Relaxed structures: P63/mmc GaS(0001) on P-3m1 La2O3(0001)

9 cells of GaS(0001) on 7 of La2O3(0001), with [2-1-10] along [5-4-10]; the film is strained by −3.3% and −3.3% in the plane and +2.1% along its normal. The learned potential PET-MAD placed the film on the substrate, for up to three pairs of terminations. DFT then relaxed up to 6 Å on each side of the interface, with the rest of the substrate held and the rest of the film rigid, and the same atoms of each slab alone.

The interface (54 Ga, 42 La, 63 O and 54 S atoms), relaxed in r2SCAN+rVV10:
213
Lattice="-1.9621 10.1951 0 -7.8482 -6.7967 0 0 0 53.76" pbc="T T F"
O -7.849 -4.535 7.002
O -5.888 -1.136 7.002
O -1.963 -1.136 7.002
O -7.849 2.262 7.002
O -3.925 2.262 7.002
O -5.887 5.66 7.002
O -1.963 5.66 7.002
La -7.851 -2.271 7.63
La -3.927 -2.271 7.63
La -5.889 1.127 7.63
La -1.965 1.127 7.63
La -7.851 4.525 7.63
La -3.927 4.525 7.63
La -1.965 7.924 7.63
O -7.846 -6.79 9.165
O -5.883 -3.392 9.165
O -7.846 0.007 9.165
O -3.921 0.007 9.165
O -5.883 3.405 9.165
O -1.959 3.405 9.165
O -3.921 6.803 9.165
La -7.851 -4.533 10.66
La -5.889 -1.135 10.66
La -1.965 -1.135 10.66
La -7.851 2.263 10.66
La -3.927 2.263 10.66
La -5.889 5.662 10.66
La -1.965 5.662 10.66
O -7.846 -2.265 11.333
O -3.922 -2.265 11.333
O -5.884 1.134 11.333
O -1.96 1.134 11.333
O -7.846 4.532 11.333
O -3.922 4.532 11.333
O -1.96 7.93 11.333
O -7.848 -4.531 13.099
O -5.886 -1.133 13.099
O -1.962 -1.133 13.099
O -7.848 2.266 13.099
O -3.924 2.266 13.099
O -5.886 5.664 13.099
O -1.962 5.664 13.099
La -7.848 -2.266 13.757
La -3.924 -2.266 13.757
La -5.886 1.133 13.757
La -1.962 1.133 13.757
La -7.848 4.531 13.757
La -3.924 4.531 13.757
La -1.962 7.929 13.757
O -5.886 -3.398 15.248
O -7.848 0 15.248
O -3.924 0 15.248
O 0 0 15.248
O -5.886 3.398 15.248
O -1.962 3.398 15.248
O -3.924 6.797 15.248
La -7.848 -4.531 16.738
La -5.886 -1.133 16.738
La -1.962 -1.133 16.738
La -7.848 2.266 16.738
La -3.924 2.266 16.738
La -5.886 5.664 16.738
La -1.962 5.664 16.738
O -7.848 -2.266 17.396
O -3.924 -2.266 17.396
O -5.886 1.133 17.396
O -1.962 1.133 17.396
O -7.848 4.531 17.396
O -3.924 4.531 17.396
O -1.962 7.929 17.396
O -7.854 -4.533 19.18
O -5.883 -1.132 19.203
O -1.962 -1.14 19.185
O -7.843 2.269 19.189
O -3.933 2.264 19.163
O -5.887 5.678 19.171
O -1.953 5.658 19.156
La -7.857 -2.271 19.839
La -3.918 -2.267 19.845
La -5.881 1.141 19.842
La -1.977 1.134 19.834
La -7.843 4.543 19.834
La -3.921 4.534 19.833
La -1.958 7.912 19.834
O -5.9 -3.431 21.302
O -7.888 -0.008 21.308
O -3.896 0.04 21.294
O -0.005 -0.005 21.349
O -2.012 3.394 21.311
O -5.864 3.456 21.314
O -3.865 6.751 21.308
La -7.83 -4.541 22.819
La -5.897 -1.137 22.766
La -1.947 -1.103 22.81
La -7.875 2.262 22.814
La -3.909 2.279 22.818
La -5.878 5.633 22.816
La -1.983 5.675 22.827
O -3.913 -2.254 23.31
O -5.908 1.126 23.34
O -7.842 -2.282 23.372
O -1.96 1.156 23.435
O -7.835 4.518 23.439
O -1.975 7.936 23.448
O -3.923 4.532 23.467
S -7.102 -4.708 26.324
S -7.73 -1.295 26.348
S -1.851 -0.223 26.331
S -8.37 2.08 26.32
S -2.496 3.208 26.31
S -5.775 4.34 26.314
S -3.164 6.592 26.315
S -4.487 -2.467 26.364
S -5.088 0.934 26.354
Ga -1.211 1.688 27.448
Ga -7.737 3.975 27.443
Ga -2.491 8.473 27.445
Ga -6.451 -2.829 27.48
Ga -3.802 -0.585 27.486
Ga -7.063 0.581 27.474
Ga -4.452 2.841 27.46
Ga -1.853 5.094 27.459
Ga -5.119 6.216 27.466
Ga -6.43 -2.838 29.904
Ga -3.806 -0.572 29.906
Ga -7.077 0.567 29.9
Ga -1.195 1.693 29.889
Ga -4.462 2.832 29.895
Ga -7.735 3.964 29.887
Ga -1.847 5.092 29.895
Ga -5.116 6.225 29.897
Ga -2.496 8.49 29.888
S -7.079 -4.724 31.024
S -4.463 -2.458 31.024
S -7.733 -1.325 31.024
S -1.847 -0.193 31.024
S -5.117 0.94 31.024
S -8.387 2.073 31.024
S -2.501 3.206 31.024
S -5.771 4.339 31.024
S -3.155 6.604 31.024
S -6.408 -2.839 34.224
S -3.792 -0.574 34.224
S -7.062 0.559 34.224
S -1.176 1.692 34.224
S -4.446 2.824 34.224
S -7.716 3.957 34.224
S -1.83 5.09 34.224
S -5.1 6.223 34.224
S -2.484 8.488 34.224
Ga -7.062 -4.727 35.351
Ga -4.446 -2.461 35.351
Ga -7.716 -1.329 35.351
Ga -1.83 -0.196 35.351
Ga -5.1 0.937 35.351
Ga -8.37 2.07 35.351
Ga -2.484 3.202 35.351
Ga -5.754 4.335 35.351
Ga -3.138 6.601 35.351
Ga -7.06 -4.728 37.781
Ga -4.444 -2.463 37.781
Ga -7.714 -1.33 37.781
Ga -1.828 -0.197 37.781
Ga -5.098 0.936 37.781
Ga -8.368 2.069 37.781
Ga -2.482 3.201 37.781
Ga -5.752 4.334 37.781
Ga -3.136 6.6 37.781
S -6.406 -2.84 38.903
S -3.79 -0.575 38.903
S -7.06 0.558 38.903
S -1.174 1.691 38.903
S -4.444 2.824 38.903
S -7.714 3.957 38.903
S -1.828 5.089 38.903
S -5.098 6.222 38.903
S -2.482 8.488 38.903
S -7.087 -4.734 42.129
S -4.471 -2.468 42.129
S -7.741 -1.336 42.129
S -1.855 -0.203 42.129
S -5.125 0.93 42.129
S -8.395 2.063 42.129
S -2.509 3.196 42.129
S -5.779 4.328 42.129
S -3.163 6.594 42.129
Ga -6.434 -2.848 43.26
Ga -3.818 -0.582 43.26
Ga -7.088 0.551 43.26
Ga -1.202 1.683 43.26
Ga -4.472 2.816 43.26
Ga -7.742 3.949 43.26
Ga -1.856 5.082 43.26
Ga -5.126 6.215 43.26
Ga -2.51 8.48 43.26
Ga -6.437 -2.845 45.7
Ga -3.821 -0.58 45.7
Ga -7.091 0.553 45.7
Ga -1.205 1.686 45.7
Ga -4.475 2.819 45.7
Ga -7.745 3.951 45.7
Ga -1.859 5.084 45.7
Ga -5.129 6.217 45.7
Ga -2.513 8.483 45.7
S -7.091 -4.734 46.828
S -4.475 -2.468 46.828
S -7.745 -1.335 46.828
S -1.859 -0.203 46.828
S -5.129 0.93 46.828
S -8.399 2.063 46.828
S -2.513 3.196 46.828
S -5.783 4.328 46.828
S -3.167 6.594 46.828

The strained slab of P63/mmc GaS(0001) alone (54 Ga and 54 S atoms), relaxed in r2SCAN+rVV10:
108
Lattice="-1.9621 10.1951 0 -7.8482 -6.7967 0 0 0 33.6" pbc="T T F"
S -7.082 -4.721 6.548
S -4.466 -2.455 6.548
S -7.736 -1.322 6.548
S -1.849 -0.189 6.548
S -5.12 0.943 6.548
S -8.39 2.076 6.548
S -2.503 3.209 6.548
S -5.774 4.342 6.548
S -3.158 6.607 6.548
Ga -6.427 -2.833 7.679
Ga -3.811 -0.568 7.679
Ga -7.082 0.565 7.679
Ga -1.195 1.698 7.679
Ga -4.465 2.831 7.679
Ga -7.736 3.963 7.679
Ga -1.849 5.096 7.679
Ga -5.119 6.229 7.679
Ga -2.503 8.495 7.679
Ga -6.421 -2.835 10.121
Ga -3.805 -0.57 10.121
Ga -7.075 0.563 10.121
Ga -1.189 1.696 10.121
Ga -4.459 2.829 10.121
Ga -7.729 3.962 10.121
Ga -1.843 5.094 10.121
Ga -5.113 6.227 10.121
Ga -2.497 8.493 10.121
S -7.076 -4.723 11.248
S -4.46 -2.457 11.248
S -7.73 -1.324 11.248
S -1.844 -0.191 11.248
S -5.114 0.941 11.248
S -8.384 2.074 11.248
S -2.498 3.207 11.248
S -5.768 4.34 11.248
S -3.152 6.605 11.248
S -6.406 -2.838 14.448
S -3.79 -0.573 14.448
S -7.06 0.56 14.448
S -1.174 1.693 14.448
S -4.444 2.826 14.448
S -7.714 3.958 14.448
S -1.828 5.091 14.448
S -5.098 6.224 14.448
S -2.482 8.489 14.448
Ga -7.059 -4.726 15.575
Ga -4.443 -2.46 15.575
Ga -7.713 -1.328 15.575
Ga -1.827 -0.195 15.575
Ga -5.097 0.938 15.575
Ga -8.367 2.071 15.575
Ga -2.481 3.204 15.575
Ga -5.751 4.336 15.575
Ga -3.135 6.602 15.575
Ga -7.058 -4.727 18.005
Ga -4.441 -2.462 18.005
Ga -7.712 -1.329 18.005
Ga -1.825 -0.196 18.005
Ga -5.096 0.937 18.005
Ga -8.366 2.07 18.005
Ga -2.479 3.202 18.005
Ga -5.75 4.335 18.005
Ga -3.134 6.601 18.005
S -6.403 -2.839 19.127
S -3.787 -0.573 19.127
S -7.057 0.559 19.127
S -1.171 1.692 19.127
S -4.441 2.825 19.127
S -7.711 3.958 19.127
S -1.825 5.09 19.127
S -5.095 6.223 19.127
S -2.479 8.489 19.127
S -7.085 -4.733 22.353
S -4.469 -2.467 22.353
S -7.739 -1.334 22.353
S -1.853 -0.202 22.353
S -5.123 0.931 22.353
S -8.393 2.064 22.353
S -2.507 3.197 22.353
S -5.777 4.329 22.353
S -3.161 6.595 22.353
Ga -6.432 -2.847 23.485
Ga -3.816 -0.581 23.485
Ga -7.086 0.552 23.485
Ga -1.2 1.684 23.485
Ga -4.47 2.817 23.485
Ga -7.74 3.95 23.485
Ga -1.854 5.083 23.485
Ga -5.124 6.216 23.485
Ga -2.508 8.481 23.485
Ga -6.434 -2.844 25.924
Ga -3.818 -0.579 25.924
Ga -7.088 0.554 25.924
Ga -1.202 1.687 25.924
Ga -4.472 2.82 25.924
Ga -7.742 3.953 25.924
Ga -1.856 5.085 25.924
Ga -5.126 6.218 25.924
Ga -2.51 8.484 25.924
S -7.088 -4.733 27.052
S -4.473 -2.467 27.052
S -7.742 -1.334 27.052
S -1.856 -0.202 27.052
S -5.126 0.931 27.052
S -8.397 2.064 27.052
S -2.51 3.197 27.052
S -5.78 4.33 27.052
S -3.164 6.595 27.052
